Relaxed point defects in NiCr2S4 (C2/m)

Each is one defect in a periodic cell, named by the atoms that it adds and removes. Nearby atoms may have rearranged, and its site needn't be the most stable one. Unless it was free, the lattice is the bulk crystal's, which may come from another functional.

One Cr vacancy (Cr19Ni10S40, net moment 3 μB), relaxed in r2SCAN:
69
Lattice="5.0927 0 -10.6392 -1.1398 8.6122 -10.4845 1.1398 8.6122 10.4845" pbc="T T T"
S 3.13 6.894 -15.964
S 3.13 10.33 -15.964
Cr 3.939 5.183 -14.386
Cr 3.939 8.612 -14.387
Cr 3.939 12.041 -14.386
S 1.759 8.612 -13.458
S 4.724 3.463 -12.998
S 4.714 6.9 -12.987
S 4.714 10.324 -12.987
S 4.724 13.762 -12.998
Cr 2.527 6.911 -12.02
Cr 2.527 10.313 -12.02
S 0.555 6.818 -10.64
S 0.555 10.407 -10.64
S 3.359 5.188 -10.478
S 3.361 8.612 -10.476
S 3.359 12.036 -10.478
Ni -0.908 8.612 -10.405
Cr 1.422 5.27 -9.019
Cr 1.422 11.954 -9.019
S -0.831 8.612 -8.106
S 2.176 3.468 -7.666
S 2.176 13.757 -7.666
S 2.156 6.929 -7.601
S 2.156 10.295 -7.601
Cr -0.02 6.956 -6.787
Cr -0.02 10.269 -6.787
S 4.282 5.166 -5.479
S 4.274 8.612 -5.473
S 4.282 12.058 -5.479
Ni 2.536 3.446 -5.321
Ni 2.531 6.837 -5.336
Ni 2.531 10.388 -5.336
Ni 2.536 13.778 -5.321
S 0.807 5.165 -5.179
S 0.815 8.612 -5.16
S 0.807 12.059 -5.179
Cr 5.103 6.895 -3.9
Cr 5.103 10.33 -3.9
S 2.907 3.433 -2.977
S 2.92 6.883 -2.987
S 2.92 10.341 -2.987
S 2.907 13.791 -2.977
S 5.904 8.612 -2.474
Cr 3.686 5.152 -1.569
Cr 3.726 8.612 -1.574
Cr 3.686 12.073 -1.569
S 1.736 5.166 -0.153
S 1.762 8.612 -0.164
S 1.736 12.058 -0.153
Ni 0.045 3.437 -0.059
Ni 0.045 13.787 -0.059
Ni -0.004 6.927 -0.031
S 4.507 6.89 -0.021
Ni -0.004 10.297 -0.031
S 4.507 10.335 -0.021
Cr 2.554 6.872 1.405
Cr 2.554 10.352 1.405
S 0.364 3.413 2.33
S 0.364 6.887 2.325
S 0.364 10.337 2.325
S 0.364 13.812 2.33
S 3.318 8.612 2.814
Cr 1.138 5.147 3.722
Cr 1.132 8.612 3.728
Cr 1.138 12.077 3.722
Ni 3.669 8.612 5.164
S 1.955 6.886 5.306
S 1.955 10.339 5.306
